Relaxed surfaces of IrGe (Pnma)

Miller indices refer to the conventional cell with roughly a = 5.6 Å, b = 3.5 Å, c = 6.3 Å. A slab's termination, or an adsorbate's site, needn't be the most stable one. Unless it was free, the lattice is the bulk crystal's, which may come from another functional.

A (011) slab with C added as an adsorbate (1 C, 24 Ge and 24 Ir atoms), relaxed in RPBE with the first 24 atoms held:
49
Lattice="5.6316 7.3345 0 -5.6316 7.3345 0 0 0 22.7024" pbc="T T F"
Ge -1.057 4.693 6.125
Ge -1.759 8.36 6.125
Ge 3.873 8.36 6.125
Ge -1.057 12.028 6.125
Ir 0.047 2.597 6.884
Ir -2.863 6.264 6.884
Ir 2.768 6.264 6.884
Ir 0.047 9.931 6.884
Ir -0.04 6.764 7.049
Ir -2.776 10.431 7.049
Ir 2.856 10.431 7.049
Ir -0.04 14.098 7.049
Ge 1.106 4.671 7.943
Ge -3.922 8.339 7.943
Ge 1.71 8.339 7.943
Ge 1.106 12.006 7.943
Ge -1.162 2.779 9.032
Ge -1.654 6.447 9.032
Ge 3.977 6.447 9.032
Ge -1.162 10.114 9.032
Ir -0.018 0.759 10.006
Ir -2.798 4.426 10.006
Ir 2.833 4.426 10.006
Ir -0.018 8.094 10.006
Ir 0.024 4.783 10.21
Ir -2.833 8.456 10.202
Ir 2.793 8.463 10.226
Ir 0.016 12.134 10.192
Ge -3.968 6.431 11.145
Ge 1.129 10.1 11.121
Ge 1.14 2.757 11.181
Ge 1.656 6.428 11.169
Ge -1.681 4.533 12.242
Ge 4.52 8.226 12.237
Ge -1.067 8.243 12.263
Ge -1.686 11.886 12.261
Ir -2.871 9.806 13.133
Ir 0.037 13.49 13.134
Ir 0.044 6.107 13.162
Ir -2.739 6.625 13.278
Ir 2.86 6.668 13.309
Ir 0.047 10.302 13.323
Ir 2.904 9.776 13.546
Ir -0.033 2.991 13.627
Ge 1.855 4.581 14.114
Ge -4.504 8.157 14.075
Ge 1.728 11.951 14.085
Ge 0.995 8.161 14.151
C -1.449 2.749 14.871

A (011) slab with C added as an adsorbate (1 C, 24 Ge and 24 Ir atoms), relaxed in RPBE with the first 24 atoms held:
49
Lattice="5.6316 7.3345 0 -5.6316 7.3345 0 0 0 22.7024" pbc="T T F"
Ge -1.057 4.693 6.125
Ge -1.759 8.36 6.125
Ge 3.873 8.36 6.125
Ge -1.057 12.028 6.125
Ir 0.047 2.597 6.884
Ir -2.863 6.264 6.884
Ir 2.768 6.264 6.884
Ir 0.047 9.931 6.884
Ir -0.04 6.764 7.049
Ir -2.776 10.431 7.049
Ir 2.856 10.431 7.049
Ir -0.04 14.098 7.049
Ge 1.106 4.671 7.943
Ge -3.922 8.339 7.943
Ge 1.71 8.339 7.943
Ge 1.106 12.006 7.943
Ge -1.162 2.779 9.032
Ge -1.654 6.447 9.032
Ge 3.977 6.447 9.032
Ge -1.162 10.114 9.032
Ir -0.018 0.759 10.006
Ir -2.798 4.426 10.006
Ir 2.833 4.426 10.006
Ir -0.018 8.094 10.006
Ir 0.027 4.778 10.22
Ir -2.838 8.44 10.21
Ir 2.792 8.44 10.203
Ir 0.011 12.102 10.222
Ge 1.163 2.762 11.169
Ge -3.976 6.417 11.177
Ge 1.635 6.446 11.217
Ge 1.167 10.076 11.194
Ge -1.088 8.229 12.237
Ge 4.563 8.208 12.214
Ge -1.718 4.573 12.258
Ge -1.73 11.887 12.263
Ir 0.005 6.133 13.18
Ir -2.871 9.802 13.161
Ir 0.013 13.453 13.158
Ir -0.061 2.975 13.303
Ir -2.788 6.632 13.341
Ir 2.783 9.688 13.25
Ir -0.081 10.305 13.306
Ir 2.837 6.73 13.413
Ge 1.75 4.576 14.12
Ge -4.613 8.204 14.067
Ge 1.75 11.831 14.084
C 2.11 8.267 14.328
Ge 0.118 8.167 14.753

A (011) slab with O added as an adsorbate (24 Ge, 24 Ir and 1 O atoms), relaxed in RPBE with the first 24 atoms held:
49
Lattice="5.6316 7.3345 0 -5.6316 7.3345 0 0 0 22.7024" pbc="T T F"
Ge -1.057 4.693 6.125
Ge -1.759 8.36 6.125
Ge 3.873 8.36 6.125
Ge -1.057 12.028 6.125
Ir 0.047 2.597 6.884
Ir -2.863 6.264 6.884
Ir 2.768 6.264 6.884
Ir 0.047 9.931 6.884
Ir -0.04 6.764 7.049
Ir -2.776 10.431 7.049
Ir 2.856 10.431 7.049
Ir -0.04 14.098 7.049
Ge 1.106 4.671 7.943
Ge -3.922 8.339 7.943
Ge 1.71 8.339 7.943
Ge 1.106 12.006 7.943
Ge -1.162 2.779 9.032
Ge -1.654 6.447 9.032
Ge 3.977 6.447 9.032
Ge -1.162 10.114 9.032
Ir -0.018 0.759 10.006
Ir -2.798 4.426 10.006
Ir 2.833 4.426 10.006
Ir -0.018 8.094 10.006
Ir 0.022 4.783 10.205
Ir -2.823 8.44 10.218
Ir 2.796 8.449 10.217
Ir 0.008 12.112 10.208
Ge 1.151 2.755 11.167
Ge -3.959 6.413 11.174
Ge 1.655 6.431 11.176
Ge 1.187 10.104 11.2
Ge -1.719 4.561 12.234
Ge -1.741 11.897 12.243
Ge 4.528 8.198 12.274
Ge -1.045 8.287 12.281
Ir -2.87 9.812 13.138
Ir 0.061 13.466 13.146
Ir 0.033 6.143 13.156
Ir 2.789 9.825 13.2
Ir -0.049 2.952 13.325
Ir -2.749 6.649 13.308
Ir 2.837 6.633 13.326
Ir -0.009 10.325 13.326
Ge 1.755 4.54 14.086
Ge -4.547 8.197 14.095
Ge 1.059 8.221 14.14
Ge -3.333 4.55 14.553
O 0.385 11.981 14.615

A (011) slab with O added as an adsorbate (24 Ge, 24 Ir and 1 O atoms), relaxed in RPBE with the first 24 atoms held:
49
Lattice="5.6316 7.3345 0 -5.6316 7.3345 0 0 0 22.7024" pbc="T T F"
Ge -1.057 4.693 6.125
Ge -1.759 8.36 6.125
Ge 3.873 8.36 6.125
Ge -1.057 12.028 6.125
Ir 0.047 2.597 6.884
Ir -2.863 6.264 6.884
Ir 2.768 6.264 6.884
Ir 0.047 9.931 6.884
Ir -0.04 6.764 7.049
Ir -2.776 10.431 7.049
Ir 2.856 10.431 7.049
Ir -0.04 14.098 7.049
Ge 1.106 4.671 7.943
Ge -3.922 8.339 7.943
Ge 1.71 8.339 7.943
Ge 1.106 12.006 7.943
Ge -1.162 2.779 9.032
Ge -1.654 6.447 9.032
Ge 3.977 6.447 9.032
Ge -1.162 10.114 9.032
Ir -0.018 0.759 10.006
Ir -2.798 4.426 10.006
Ir 2.833 4.426 10.006
Ir -0.018 8.094 10.006
Ir 0.018 4.777 10.244
Ir -2.827 8.447 10.195
Ir 2.803 8.436 10.202
Ir 0.022 12.118 10.2
Ge 1.177 2.752 11.163
Ge -3.959 6.426 11.173
Ge 1.621 6.43 11.184
Ge 1.181 10.094 11.163
Ge -1.705 4.539 12.245
Ge -1.063 8.2 12.267
Ge 4.538 8.228 12.263
Ge -1.703 11.883 12.255
Ir -2.83 9.772 13.134
Ir 0.041 13.462 13.144
Ir 0.004 6.08 13.22
Ir 2.806 9.814 13.165
Ir 0.001 2.958 13.316
Ir -2.767 6.629 13.316
Ir 2.855 6.643 13.276
Ir -0.029 10.277 13.284
Ge 1.824 4.526 14.096
Ge -4.578 8.205 14.084
Ge 1.751 11.872 14.069
Ge 1.146 8.244 14.239
O 0.053 7.125 15.101

A (011) slab with O added as an adsorbate (24 Ge, 24 Ir and 1 O atoms), relaxed in RPBE with the first 24 atoms held:
49
Lattice="5.6316 7.3345 0 -5.6316 7.3345 0 0 0 22.7024" pbc="T T F"
Ge -1.057 4.693 6.125
Ge -1.759 8.36 6.125
Ge 3.873 8.36 6.125
Ge -1.057 12.028 6.125
Ir 0.047 2.597 6.884
Ir -2.863 6.264 6.884
Ir 2.768 6.264 6.884
Ir 0.047 9.931 6.884
Ir -0.04 6.764 7.049
Ir -2.776 10.431 7.049
Ir 2.856 10.431 7.049
Ir -0.04 14.098 7.049
Ge 1.106 4.671 7.943
Ge -3.922 8.339 7.943
Ge 1.71 8.339 7.943
Ge 1.106 12.006 7.943
Ge -1.162 2.779 9.032
Ge -1.654 6.447 9.032
Ge 3.977 6.447 9.032
Ge -1.162 10.114 9.032
Ir -0.018 0.759 10.006
Ir -2.798 4.426 10.006
Ir 2.833 4.426 10.006
Ir -0.018 8.094 10.006
Ir 0.017 4.791 10.188
Ir 2.806 8.444 10.199
Ir -2.828 8.452 10.193
Ir 0.014 12.104 10.195
Ge 1.148 2.761 11.167
Ge -3.985 6.431 11.151
Ge 1.661 6.427 11.17
Ge 1.169 10.09 11.168
Ge -1.694 4.548 12.26
Ge -1.101 8.207 12.256
Ge 4.552 8.211 12.292
Ge -1.706 11.861 12.26
Ir 0.056 6.12 13.144
Ir -2.868 9.771 13.115
Ir 2.776 9.795 13.142
Ir 0.045 13.453 13.102
Ir -0.048 2.933 13.288
Ir -2.785 6.632 13.265
Ir 2.875 6.601 13.308
Ir -0.034 10.276 13.314
Ge 1.749 4.495 14.09
Ge 1.066 8.183 14.087
Ge 1.753 11.881 14.09
Ge -4.514 8.19 14.369
O -4.791 8.125 16.036

A (011) slab (24 Ge and 24 Ir atoms), relaxed in RPBE with the first 24 atoms held:
48
Lattice="5.6316 7.3345 0 -5.6316 7.3345 0 0 0 22.7024" pbc="T T F"
Ge -1.057 4.693 6.125
Ge -1.759 8.36 6.125
Ge 3.873 8.36 6.125
Ge -1.057 12.028 6.125
Ir 0.047 2.597 6.884
Ir -2.863 6.264 6.884
Ir 2.768 6.264 6.884
Ir 0.047 9.931 6.884
Ir -0.04 6.764 7.049
Ir -2.776 10.431 7.049
Ir 2.856 10.431 7.049
Ir -0.04 14.098 7.049
Ge 1.106 4.671 7.943
Ge -3.922 8.339 7.943
Ge 1.71 8.339 7.943
Ge 1.106 12.006 7.943
Ge -1.162 2.779 9.032
Ge -1.654 6.447 9.032
Ge 3.977 6.447 9.032
Ge -1.162 10.114 9.032
Ir -0.018 0.759 10.006
Ir -2.798 4.426 10.006
Ir 2.833 4.426 10.006
Ir -0.018 8.094 10.006
Ir 0.018 4.783 10.198
Ir -2.834 8.45 10.198
Ir 2.797 8.45 10.198
Ir 0.019 12.117 10.198
Ge 1.156 2.759 11.169
Ge -3.973 6.426 11.169
Ge 1.659 6.426 11.169
Ge 1.157 10.093 11.168
Ge -1.709 4.539 12.261
Ge -1.105 8.206 12.262
Ge 4.527 8.205 12.261
Ge -1.71 11.873 12.261
Ir 0.04 6.113 13.15
Ir -2.856 9.781 13.147
Ir 2.777 9.781 13.148
Ir 0.04 13.447 13.151
Ir -0.048 2.946 13.32
Ir -2.768 6.613 13.318
Ir 2.863 6.614 13.318
Ir -0.047 10.282 13.318
Ge 1.757 4.518 14.078
Ge -4.572 8.185 14.076
Ge 1.06 8.186 14.076
Ge 1.759 11.852 14.072

A (011) slab with O2H added as an adsorbate (24 Ge, 1 H, 24 Ir and 2 O atoms), relaxed in RPBE with the first 24 atoms held:
51
Lattice="5.6316 7.3345 0 -5.6316 7.3345 0 0 0 22.7024" pbc="T T F"
Ge -1.057 4.693 6.125
Ge -1.759 8.36 6.125
Ge 3.873 8.36 6.125
Ge -1.057 12.028 6.125
Ir 0.047 2.597 6.884
Ir -2.863 6.264 6.884
Ir 2.768 6.264 6.884
Ir 0.047 9.931 6.884
Ir -0.04 6.764 7.049
Ir -2.776 10.431 7.049
Ir 2.856 10.431 7.049
Ir -0.04 14.098 7.049
Ge 1.106 4.671 7.943
Ge -3.922 8.339 7.943
Ge 1.71 8.339 7.943
Ge 1.106 12.006 7.943
Ge -1.162 2.779 9.032
Ge -1.654 6.447 9.032
Ge 3.977 6.447 9.032
Ge -1.162 10.114 9.032
Ir -0.018 0.759 10.006
Ir -2.798 4.426 10.006
Ir 2.833 4.426 10.006
Ir -0.018 8.094 10.006
Ir 0.014 4.775 10.194
Ir -2.83 8.445 10.198
Ir 2.803 8.446 10.192
Ir 0.017 12.118 10.199
Ge 1.166 2.757 11.164
Ge -3.97 6.426 11.172
Ge 1.645 6.428 11.159
Ge 1.164 10.092 11.155
Ge -1.707 4.537 12.264
Ge -1.09 8.205 12.283
Ge 4.535 8.205 12.259
Ge -1.712 11.881 12.266
Ir 0.049 6.114 13.13
Ir -2.852 9.785 13.146
Ir 2.774 9.771 13.126
Ir 0.044 13.445 13.143
Ir -0.039 2.947 13.305
Ir -2.76 6.609 13.32
Ir 2.852 6.636 13.284
Ir -0.039 10.279 13.277
Ge 1.76 4.534 14.085
Ge -4.571 8.184 14.07
Ge 1.756 11.837 14.079
Ge 1.074 8.199 14.204
O 0.939 8.008 16.063
O 0.854 9.33 16.72
H -0.074 9.303 17.025
